Crystal record: Ra2LaSbO6 (R-3)

Ra2LaSbO6 was built from Ra2LaBiO6 (R-3; itself a constructed crystal) by replacing Bi by Sb.

Method
Structure relaxed by PBEsol in our DFT code. Also run on that structure: the hybrid HSE06 (our DFT code) and the hybrid B1WC (VASP). Relaxed separately: the machine-learned potential PET-MAD-S 1.6.

Computing times, on virtual CPUs of a shared AMD EPYC server
Method | k-points | One run
PBEsol (our DFT code) | 5×5×5 | 29 s on 1 CPU
r2SCAN (our DFT code) | 5×5×5 | 30 s on 1 CPU
B1WC (VASP) | 3×3×3 | not given
HSE06 (our DFT code) | 3×3×3 | 50 s on 1 CPU
PET-MAD-S 1.6 | n/a | under 1 s on 1 CPU
One run is the wall time to compute the 10-atom cell from scratch, at fixed geometry with those k-points, plus any analysis of its bands, orbitals and charges, which differs between methods.

Spin-orbit coupling is left out of the properties listed below, though the crystal holds Ra and Sb. B1WC is a global hybrid on the Wu-Cohen GGA, made for ferroelectric oxides.

Structure
data_Ra2LaSbO6
_symmetry_space_group_name_H-M 'R-3'
_symmetry_Int_Tables_number 148
_cell_length_a 6.15
_cell_length_b 6.15
_cell_length_c 15.025
_cell_angle_alpha 90
_cell_angle_beta 90
_cell_angle_gamma 120
loop_
_atom_site_label
_atom_site_fract_x
_atom_site_fract_y
_atom_site_fract_z
O1 0.2006 0.3596 0.0896
La1 0 0 0
Sb1 0 0 0.5
Ra1 0 0 0.2503

La has 6 O at 2.34 Å; Sb has 6 O at 2.01 Å.

Stability
At 0 K, PBEsol finds no imaginary vibration at the zone centre, though PBEsol in the program VASP finds a vibration that is very soft or unstable. r2SCAN in our DFT code relaxes the crystal into a higher symmetry, or very nearly so.

Properties
Band gap (eV): PBEsol gives 3.86, HSE06 gives 5.60, B1WC gives 5.33
Formation energy (eV/atom): PBEsol gives −2.631
Volume per atom (Å³): PBEsol gives 16.41, PET-MAD-S 1.6 gives 16.82
Mean static permittivity: PBEsol gives 25.8
Bulk modulus (GPa): PBEsol gives 126, PET-MAD-S 1.6 gives 120
Harmonic-mean electron mass (m_e): PBEsol gives 0.362
Long-wavelength refractive index: PBEsol gives 2.12

In PBEsol the gap is nearly direct; the valence edge is mainly O p. The Bethe-Salpeter method HSE06+BSE in the program VASP has no result, as it failed a test of convergence.